Relaxed structures: Im-3m Ir3Ge7(100) on Fm-3m TaN(100)

1 cell of Ir3Ge7(100) on 8 of TaN(100), with [010] along [001]; the film is strained by +1.2% and +1.2% in the plane and −0.7% along its normal. The learned potential PET-MAD placed the film on the substrate, for up to three pairs of terminations. DFT then relaxed up to 6 Å on each side of the interface, with the rest of the substrate held and the rest of the film rigid, and the same atoms of each slab alone.

The interface (42 Ge, 18 Ir, 48 N and 48 Ta atoms), relaxed in r2SCAN+rVV10:
156
Lattice="6.2063 6.2063 0 -6.2063 6.2063 0 0 0 40.32" pbc="T T F"
N -0.277 3.003 7.317
N 2.826 3.003 7.317
N -3.381 6.106 7.317
N -0.277 6.106 7.317
N 2.826 6.106 7.317
N 5.929 6.106 7.317
N -0.277 9.209 7.317
N 2.826 9.209 7.317
Ta 1.272 1.448 7.678
Ta -1.831 4.551 7.678
Ta 1.272 4.551 7.678
Ta 4.376 4.551 7.678
Ta -1.831 7.654 7.678
Ta 1.272 7.654 7.678
Ta 4.376 7.654 7.678
Ta 1.272 10.757 7.678
Ta -0.238 3.025 9.604
Ta 2.865 3.025 9.604
Ta -3.341 6.128 9.604
Ta -0.238 6.128 9.604
Ta 2.865 6.128 9.604
Ta 5.969 6.128 9.604
Ta -0.238 9.231 9.604
Ta 2.865 9.231 9.604
N 1.314 1.476 9.855
N -1.789 4.58 9.855
N 1.314 4.58 9.855
N 4.418 4.579 9.855
N -1.789 7.683 9.855
N 1.314 7.683 9.855
N 4.418 7.683 9.855
N 1.314 10.786 9.855
N -0.301 3.011 11.858
N 2.802 3.011 11.858
N -3.404 6.114 11.858
N -0.301 6.114 11.858
N 2.802 6.114 11.858
N 5.905 6.114 11.858
N -0.301 9.217 11.858
N 2.802 9.217 11.858
Ta 1.259 1.462 12.07
Ta -1.844 4.565 12.07
Ta 1.259 4.565 12.07
Ta 4.362 4.565 12.07
Ta -1.844 7.668 12.07
Ta 1.259 7.668 12.07
Ta 4.362 7.668 12.07
Ta 1.259 10.771 12.07
Ta -3.201 6.276 14.04
Ta 2.991 6.275 14.044
Ta -0.109 3.129 14.067
Ta -0.095 6.001 14.062
Ta -3.21 9.125 14.082
Ta 2.984 9.147 14.082
Ta -0.103 9.332 14.056
Ta -0.104 12.214 14.055
N 1.327 1.479 14.278
N -1.778 4.59 14.269
N 1.56 4.578 14.264
N 4.422 4.585 14.251
N -1.547 7.691 14.281
N 1.332 7.686 14.303
N 4.638 7.693 14.304
N 1.545 10.796 14.281
N -0.187 6.025 16.239
N -0.146 12.224 16.242
N 2.952 2.972 16.305
N -3.282 6.246 16.265
N 2.938 6.178 16.34
N 2.945 9.162 16.317
N -0.166 3.085 16.386
Ta 1.427 4.597 16.445
N -0.164 9.286 16.39
Ta 1.307 1.416 16.507
Ta -1.859 4.601 16.482
Ta 4.435 4.601 16.455
Ta -1.671 7.616 16.489
Ta 1.319 7.644 16.541
Ta 4.55 7.641 16.526
Ta 1.517 10.804 16.48
N 1.472 4.548 18.544
N 4.44 4.553 18.53
Ta -3.261 6.068 18.532
Ta -0.112 6.239 18.479
Ta 6.031 6.251 18.482
N 1.5 1.601 18.608
Ta -0.231 2.964 18.615
N -1.749 4.515 18.583
Ta 2.937 6.332 18.605
N -1.779 7.81 18.593
Ta -0.036 9.176 18.617
N 1.451 10.723 18.595
N 1.546 7.855 18.689
N 4.364 7.851 18.666
Ta 2.957 3.09 19.177
Ta 2.971 9.313 19.499
Ge -0.141 6.257 21.015
Ge 6.081 6.269 21.015
Ge -1.203 3.104 21.414
Ge -3.24 5.141 21.387
Ge 2.964 7.285 21.433
Ge 0.922 9.312 21.416
Ir 2.966 3.12 21.534
Ge 1.424 1.569 22.715
Ge 1.416 4.662 22.701
Ge 4.515 4.663 22.698
Ge -1.697 7.776 22.711
Ir -1.163 5.189 22.969
Ir 0.887 7.237 22.999
Ir 5.041 7.236 22.999
Ir 0.888 11.397 22.969
Ir 2.965 3.106 24.331
Ge -1.165 3.116 24.393
Ge -3.24 5.186 24.382
Ge 2.964 7.236 24.404
Ge 0.89 9.323 24.394
Ge -0.139 6.212 25.074
Ge 6.069 6.212 25.074
Ge 0.919 3.107 25.802
Ge 2.964 5.152 25.805
Ge -3.238 7.265 25.804
Ge -1.193 9.319 25.802
Ir 2.965 9.319 25.879
Ir 0.856 0.994 27.238
Ge -1.682 4.66 27.239
Ir 0.85 5.216 27.237
Ir 5.077 5.224 27.239
Ir -1.126 7.209 27.239
Ge 1.414 7.761 27.241
Ge 4.516 7.763 27.238
Ge 1.412 10.871 27.238
Ir 2.962 9.318 28.632
Ge 0.92 3.103 28.677
Ge 2.966 5.151 28.674
Ge -3.24 7.27 28.678
Ge -1.196 9.314 28.678
Ge -0.137 6.208 29.396
Ge 6.066 6.207 29.396
Ir 2.965 3.11 29.974
Ge -1.133 3.105 30.137
Ge -3.24 5.216 30.137
Ge 2.966 7.204 30.132
Ge 0.857 9.314 30.138
Ir -1.13 5.216 31.459
Ir 0.859 7.205 31.462
Ir 5.073 7.205 31.459
Ir 0.857 11.424 31.463
Ge 1.262 4.805 32.137
Ge 4.673 4.808 32.149
Ge -1.538 7.604 32.148
Ge 1.262 1.401 32.151
Ir 2.97 3.104 32.46
Ge -1.261 3.108 32.988
Ge -3.236 5.07 32.995
Ge 2.967 7.338 32.979
Ge 0.995 9.317 32.989

The strained slab of Im-3m Ir3Ge7(100) alone (42 Ge and 18 Ir atoms), relaxed in r2SCAN+rVV10:
60
Lattice="6.2063 6.2063 0 -6.2063 6.2063 0 0 0 25.6" pbc="T T F"
Ge -0.198 6.079 6.562
Ge 6.003 6.066 6.562
Ge -1.342 2.976 7.521
Ge -3.292 4.926 7.523
Ge 2.914 7.232 7.525
Ge 0.964 9.183 7.522
Ir 2.908 2.973 8.013
Ge 1.194 1.257 8.168
Ge 1.197 4.692 8.181
Ge 4.625 4.686 8.203
Ge -1.579 7.469 8.191
Ir -1.184 5.085 9.024
Ir 0.806 7.075 9.024
Ir 5.021 7.073 9.023
Ir 0.806 11.29 9.024
Ge -1.169 2.976 10.35
Ge -3.292 5.099 10.353
Ge 2.914 7.065 10.354
Ge 0.798 9.184 10.353
Ir 2.922 2.981 10.481
Ge -0.188 6.081 11.077
Ge 6.022 6.084 11.076
Ge 0.902 2.976 11.843
Ge 2.917 4.997 11.846
Ge -3.285 7.169 11.846
Ge -1.269 9.188 11.847
Ir 2.919 9.186 11.843
Ir 0.809 0.865 13.254
Ge -1.729 4.53 13.255
Ir 0.803 5.087 13.253
Ir 5.03 5.094 13.255
Ir -1.173 7.079 13.255
Ge 1.367 7.631 13.257
Ge 4.469 7.633 13.254
Ge 1.365 10.741 13.254
Ir 2.915 9.188 14.648
Ge 0.873 2.974 14.693
Ge 2.919 5.021 14.691
Ge -3.287 7.14 14.694
Ge -1.243 9.184 14.694
Ge -0.184 6.078 15.412
Ge 6.02 6.078 15.412
Ir 2.918 2.98 15.99
Ge 2.919 7.074 16.148
Ge -1.18 2.975 16.153
Ge -3.287 5.086 16.153
Ge 0.81 9.185 16.154
Ir -1.177 5.086 17.475
Ir 0.812 7.075 17.478
Ir 5.026 7.075 17.475
Ir 0.81 11.294 17.479
Ge 1.215 1.271 18.167
Ge 1.215 4.675 18.153
Ge 4.626 4.678 18.165
Ge -1.585 7.474 18.163
Ir 2.923 2.974 18.476
Ge -1.308 2.978 19.003
Ge -3.283 4.94 19.011
Ge 2.92 7.208 18.995
Ge 0.948 9.187 19.005

The interface (42 Ge, 18 Ir, 48 N and 48 Ta atoms), relaxed in r2SCAN+rVV10:
156
Lattice="6.2063 6.2063 0 -6.2063 6.2063 0 0 0 40.32" pbc="T T F"
N -0.277 3.003 7.062
N 2.826 3.003 7.062
N -3.381 6.106 7.062
N -0.277 6.106 7.062
N 2.826 6.106 7.062
N 5.929 6.106 7.062
N -0.277 9.209 7.062
N 2.826 9.209 7.062
Ta 1.272 1.448 7.424
Ta -1.831 4.551 7.424
Ta 1.272 4.551 7.424
Ta 4.376 4.551 7.424
Ta -1.831 7.654 7.424
Ta 1.272 7.654 7.424
Ta 4.376 7.654 7.424
Ta 1.272 10.757 7.424
Ta -0.238 3.025 9.349
Ta 2.865 3.025 9.349
Ta -3.341 6.128 9.349
Ta -0.238 6.128 9.349
Ta 2.865 6.128 9.349
Ta 5.969 6.128 9.349
Ta -0.238 9.231 9.349
Ta 2.865 9.231 9.349
N 1.314 1.476 9.6
N -1.789 4.58 9.6
N 1.314 4.58 9.6
N 4.418 4.579 9.6
N -1.789 7.683 9.6
N 1.314 7.683 9.6
N 4.418 7.683 9.6
N 1.314 10.786 9.6
N -0.301 3.011 11.604
N 2.802 3.011 11.604
N -3.404 6.114 11.604
N -0.301 6.114 11.604
N 2.802 6.114 11.604
N 5.905 6.114 11.604
N -0.301 9.217 11.604
N 2.802 9.217 11.604
Ta 1.259 1.462 11.815
Ta -1.844 4.565 11.815
Ta 1.259 4.565 11.815
Ta 4.362 4.565 11.815
Ta -1.844 7.668 11.815
Ta 1.259 7.668 11.815
Ta 4.362 7.668 11.815
Ta 1.259 10.771 11.815
Ta -0.317 2.93 13.849
Ta -3.342 6.127 13.813
Ta -0.297 6.332 13.823
Ta 6.023 6.304 13.767
Ta 2.946 9.36 13.774
Ta 2.869 3.213 13.86
N 1.086 4.616 13.895
Ta 2.873 5.952 13.928
N 1.515 7.665 13.905
Ta -0.199 9.081 13.883
N -1.56 10.805 13.905
N 1.417 1.581 14.028
N 4.277 7.625 13.982
N 1.264 10.803 13.999
N -1.714 4.663 14.071
N -1.933 7.784 14.075
Ta 4.304 4.585 16.027
Ta 1.377 4.68 16.012
N 5.862 6.091 15.971
Ta 1.237 7.648 16.036
N 2.775 2.998 16.107
N -0.138 3.094 16.055
N -0.285 6.123 16.09
N -3.305 6.162 16.067
N -0.203 9.329 16.081
N 2.812 9.257 16.084
Ta 1.249 1.384 16.222
N 2.903 6.218 16.154
Ta 4.508 7.733 16.157
Ta 1.298 10.951 16.212
Ta -1.778 4.564 16.308
Ta -1.775 7.745 16.308
N 1.293 4.632 18.129
Ta -0.415 3.115 18.211
N 4.344 4.663 18.183
Ta 5.914 6.167 18.207
N 4.294 7.627 18.239
N 1.286 7.692 18.154
Ta -0.406 9.165 18.213
Ta 2.927 3.048 18.284
Ta -0.37 6.165 18.296
Ta 2.928 9.28 18.287
N 1.314 10.817 18.338
N 1.313 1.493 18.358
N -1.927 7.616 18.547
N -1.91 4.691 18.554
Ta 2.778 6.138 18.824
Ta -3.407 6.152 18.898
Ge 2.78 4.162 20.808
Ge 0.796 6.144 20.794
Ge 4.816 6.144 20.792
Ge 2.778 8.136 20.812
Ir -3.484 6.143 21.278
Ge 1.053 1.65 21.678
Ge 1.054 10.631 21.674
Ge -1.773 7.805 21.848
Ge -1.775 4.476 21.857
Ir -1.343 2.035 22.237
Ir 0.676 4.055 22.233
Ir 0.675 8.226 22.238
Ir -1.344 10.245 22.232
Ge 2.774 4.032 23.649
Ge 4.894 6.138 23.634
Ge 0.688 6.139 23.654
Ge 2.774 8.244 23.65
Ir -3.368 6.135 23.842
Ge -0.314 3.028 24.359
Ge -0.317 9.25 24.358
Ge -5.436 6.133 25.139
Ir 2.799 6.138 25.127
Ge -3.403 4.092 25.155
Ge -1.341 6.139 25.163
Ge -3.407 8.18 25.151
Ir 0.684 2.038 26.541
Ir -1.292 4.03 26.543
Ge 1.248 4.582 26.545
Ge 4.35 4.584 26.542
Ge 1.246 7.692 26.542
Ge 4.358 7.687 26.543
Ir -1.295 8.251 26.543
Ir 0.69 10.228 26.542
Ir 2.796 6.137 27.923
Ge -3.406 4.087 27.974
Ge -5.459 6.131 27.973
Ge -1.356 6.135 27.972
Ge -3.407 8.187 27.967
Ge -0.305 3.027 28.71
Ge -0.304 9.234 28.709
Ir -3.407 6.142 29.253
Ge 2.8 4.019 29.44
Ge 0.685 6.129 29.444
Ge 4.914 6.127 29.445
Ge 2.802 8.249 29.442
Ir -1.302 2.023 30.772
Ir 0.706 4.029 30.78
Ir 0.701 8.232 30.774
Ir -1.307 10.235 30.775
Ge 1.094 1.619 31.535
Ge -1.696 7.829 31.529
Ge -1.691 4.406 31.584
Ge 1.09 10.615 31.583
Ir -3.402 6.115 31.714
Ge 2.801 4.195 32.322
Ge 0.866 6.134 32.329
Ge 4.744 6.128 32.331
Ge 2.804 8.046 32.322
Ge -0.297 2.992 33.203
Ge -0.323 9.213 33.2

The strained slab of Im-3m Ir3Ge7(100) alone (42 Ge and 18 Ir atoms), relaxed in r2SCAN+rVV10:
60
Lattice="6.2063 6.2063 0 -6.2063 6.2063 0 0 0 25.6" pbc="T T F"
Ge 1.05 6.111 6.637
Ge 2.994 8.054 6.65
Ge 2.993 4.151 6.663
Ge 4.972 6.111 6.662
Ir -3.167 6.09 7.103
Ge -1.48 4.381 7.418
Ge -1.493 7.821 7.463
Ge 1.303 10.622 7.538
Ge 1.318 1.579 7.602
Ir -1.097 2.017 8.115
Ir 0.881 3.991 8.11
Ir 0.878 8.23 8.105
Ir -1.1 10.203 8.116
Ge 0.862 6.113 9.44
Ge 2.988 8.231 9.448
Ge 2.987 4.009 9.459
Ge 5.082 6.112 9.462
Ir -3.27 6.135 9.555
Ge -0.134 3.025 10.193
Ge -0.125 9.213 10.192
Ge -1.23 6.126 10.944
Ir 2.963 6.124 10.933
Ge -3.244 4.107 10.952
Ge -5.275 6.121 10.961
Ge -3.248 8.148 10.957
Ir 0.846 2.024 12.356
Ir -1.13 4.017 12.358
Ge 1.411 4.569 12.36
Ge 4.512 4.571 12.357
Ge 1.408 7.679 12.357
Ge 4.52 7.674 12.358
Ir -1.133 8.238 12.358
Ir 0.852 10.215 12.357
Ir 2.958 6.124 13.738
Ge -3.244 4.073 13.789
Ge -5.297 6.117 13.788
Ge -1.194 6.122 13.787
Ge -3.245 8.174 13.782
Ge -0.143 3.013 14.526
Ge -0.142 9.221 14.524
Ir -3.245 6.128 15.069
Ge 2.962 4.005 15.255
Ge 0.847 6.116 15.259
Ge 5.076 6.113 15.26
Ge 2.964 8.235 15.257
Ir -1.14 2.01 16.587
Ir 0.868 4.016 16.595
Ir 0.863 8.218 16.589
Ir -1.145 10.221 16.59
Ge 1.256 1.606 17.35
Ge -1.534 7.815 17.344
Ge -1.529 4.392 17.399
Ge 1.252 10.601 17.398
Ir -3.24 6.101 17.529
Ge 2.963 4.182 18.137
Ge 1.028 6.121 18.144
Ge 4.906 6.114 18.146
Ge 2.966 8.032 18.137
Ge -0.135 2.978 19.018
Ge -0.161 9.199 19.015

The interface (42 Ge, 18 Ir, 48 N and 48 Ta atoms), relaxed in r2SCAN+rVV10:
156
Lattice="6.2063 6.2063 0 -6.2063 6.2063 0 0 0 40.32" pbc="T T F"
N -0.277 3.003 6.949
N 2.826 3.003 6.949
N -3.381 6.106 6.949
N -0.277 6.106 6.949
N 2.826 6.106 6.949
N 5.929 6.106 6.949
N -0.277 9.209 6.949
N 2.826 9.209 6.949
Ta 1.272 1.448 7.31
Ta -1.831 4.551 7.31
Ta 1.272 4.551 7.31
Ta 4.376 4.551 7.31
Ta -1.831 7.654 7.31
Ta 1.272 7.654 7.31
Ta 4.376 7.654 7.31
Ta 1.272 10.757 7.31
Ta -0.238 3.025 9.235
Ta 2.865 3.025 9.235
Ta -3.341 6.128 9.235
Ta -0.238 6.128 9.235
Ta 2.865 6.128 9.235
Ta 5.969 6.128 9.235
Ta -0.238 9.231 9.235
Ta 2.865 9.231 9.235
N 1.314 1.476 9.487
N -1.789 4.58 9.487
N 1.314 4.58 9.487
N 4.418 4.579 9.487
N -1.789 7.683 9.487
N 1.314 7.683 9.487
N 4.418 7.683 9.487
N 1.314 10.786 9.487
N -0.301 3.011 11.49
N 2.802 3.011 11.49
N -3.404 6.114 11.49
N -0.301 6.114 11.49
N 2.802 6.114 11.49
N 5.905 6.114 11.49
N -0.301 9.217 11.49
N 2.802 9.217 11.49
Ta 1.259 1.462 11.701
Ta -1.844 4.565 11.701
Ta 1.259 4.565 11.701
Ta 4.362 4.565 11.701
Ta -1.844 7.668 11.701
Ta 1.259 7.668 11.701
Ta 4.362 7.668 11.701
Ta 1.259 10.771 11.701
Ta -0.079 3.063 13.692
Ta -0.073 5.97 13.664
Ta -3.179 6.201 13.68
Ta 3.033 6.19 13.675
Ta -3.174 9.179 13.706
Ta 3.022 9.158 13.708
Ta -0.09 9.275 13.687
Ta -0.07 12.199 13.671
N 1.4 1.454 13.899
N 1.544 4.548 13.946
N -1.715 4.554 13.922
N 1.383 7.647 13.878
N -1.562 7.663 13.898
N 4.644 7.662 13.906
N 1.537 10.755 13.95
N 4.51 4.569 13.972
N -0.132 6.049 15.824
N -3.262 6.192 15.927
N 2.977 9.182 15.941
N -0.117 12.259 15.898
N 2.974 2.982 15.951
N -0.161 3.067 15.978
N 2.95 6.167 15.959
N -0.156 9.254 16.03
Ta 1.326 1.458 16.106
Ta -1.752 4.609 16.146
Ta -1.636 7.614 16.093
Ta 1.333 7.648 16.073
Ta 4.58 7.625 16.102
Ta 1.421 4.583 16.156
Ta 4.473 4.61 16.21
Ta 1.449 10.786 16.161
Ta -0.178 6.101 18.076
Ta 6.006 6.062 18.106
N 1.481 7.706 18.129
N 1.443 1.463 18.204
Ta -0.198 3.079 18.207
Ta -3.255 5.881 18.209
Ta 2.98 5.976 18.207
N -1.78 7.7 18.169
N 4.435 7.684 18.19
N -1.79 4.402 18.279
N 1.456 4.451 18.335
Ta -0.123 9.317 18.25
N 1.45 10.657 18.335
N -1.744 10.663 18.456
Ta -3.259 9.134 18.808
Ta 2.957 9.095 19.009
Ge -0.304 6.179 20.567
Ge -1.168 2.845 20.906
Ge -3.234 4.908 20.94
Ge 3 7.051 20.897
Ge 0.979 9.071 20.944
Ir -3.257 9.013 21.172
Ge -4.947 7.28 21.565
Ge -1.553 10.686 21.841
Ge 1.441 4.368 22.289
Ir 5.094 6.932 22.344
Ge -1.704 7.497 22.372
Ir 0.886 11.137 22.413
Ir -1.119 4.922 22.484
Ir 0.932 6.963 22.488
Ge -1.101 2.797 23.799
Ge -3.228 4.918 23.825
Ge 3.047 6.945 23.813
Ge 0.928 9.066 23.838
Ir -3.152 9.063 23.882
Ge -0.096 12.146 24.509
Ge -0.081 5.934 24.564
Ge 0.992 2.825 25.262
Ge 3.028 4.887 25.281
Ge -3.186 7.007 25.279
Ge -1.126 9.047 25.294
Ir 3.03 9.037 25.316
Ge -1.623 4.381 26.702
Ir 0.909 4.938 26.7
Ir -5.291 6.922 26.701
Ir -1.067 6.931 26.703
Ge 1.473 7.483 26.704
Ge 4.575 7.484 26.702
Ge 1.471 10.592 26.701
Ir -1.07 11.151 26.702
Ge 0.973 2.824 28.134
Ge 3.026 4.878 28.132
Ge -3.182 6.987 28.134
Ge -1.133 9.037 28.136
Ir 3.022 9.038 28.088
Ge -0.078 5.93 28.868
Ge -0.08 12.134 28.862
Ir -3.184 9.037 29.421
Ge -1.07 2.829 29.604
Ge -3.173 4.939 29.602
Ge 3.026 6.925 29.601
Ge 0.916 9.034 29.605
Ir -1.074 4.932 30.929
Ir 0.929 6.934 30.934
Ir 5.134 6.93 30.932
Ir 0.925 11.144 30.933
Ge -4.876 7.332 31.58
Ge -1.466 10.736 31.597
Ge 1.321 4.534 31.727
Ge -1.462 7.318 31.753
Ir -3.168 9.034 31.892
Ge -1.219 2.825 32.473
Ge -3.177 4.766 32.472
Ge 3.031 7.08 32.463
Ge 1.074 9.041 32.474
Ge -0.079 5.903 33.367

The strained slab of Im-3m Ir3Ge7(100) alone (42 Ge and 18 Ir atoms), relaxed in r2SCAN+rVV10:
60
Lattice="6.2063 6.2063 0 -6.2063 6.2063 0 0 0 26.88" pbc="T T F"
Ge 1.22 3.038 6.817
Ge -3.104 4.988 7.826
Ge 3.103 7.212 7.828
Ge 1.046 9.208 7.821
Ge -1.179 2.998 7.894
Ir -3.008 9.203 8.088
Ge -1.382 7.471 8.48
Ge -1.382 10.941 8.482
Ge 1.5 4.631 9.135
Ge -4.703 7.574 9.125
Ir -1.006 5.122 9.311
Ir 0.984 7.097 9.283
Ir 5.205 7.086 9.313
Ir 0.985 11.317 9.287
Ge -3.129 5.09 10.644
Ge 3.076 7.12 10.643
Ge 0.93 9.205 10.606
Ge -1.095 3.002 10.672
Ir 2.833 3.007 10.697
Ge -0.104 6.147 11.376
Ge -0.102 12.27 11.377
Ge 2.977 5.035 12.094
Ge -3.224 7.179 12.091
Ge -1.245 9.208 12.05
Ir 2.993 9.208 12.141
Ge 0.894 2.999 12.155
Ir 0.879 0.886 13.531
Ge -1.659 4.552 13.532
Ir 0.872 5.108 13.53
Ir 5.1 5.116 13.532
Ir -1.103 7.101 13.533
Ge 1.437 7.653 13.534
Ge 4.539 7.655 13.531
Ge 1.435 10.763 13.531
Ir 2.986 9.209 14.918
Ge 0.937 2.994 14.963
Ge 2.99 5.049 14.962
Ge -3.219 7.157 14.964
Ge -1.169 9.208 14.966
Ge -0.114 6.1 15.697
Ge 6.09 6.099 15.692
Ir 2.986 3.002 16.251
Ge -1.106 3 16.434
Ge -3.209 5.11 16.432
Ge 2.99 7.095 16.431
Ge 0.88 9.204 16.435
Ir -1.11 5.102 17.759
Ir 0.893 7.105 17.763
Ir 5.098 7.101 17.762
Ir 0.888 11.315 17.762
Ge 1.294 1.296 18.41
Ge -1.502 10.906 18.426
Ge 1.285 4.705 18.557
Ge -1.498 7.488 18.583
Ir -3.205 9.204 18.722
Ge -1.255 2.996 19.303
Ge -3.214 4.936 19.302
Ge 2.995 7.251 19.293
Ge 1.038 9.211 19.304
Ge -0.116 6.074 20.197
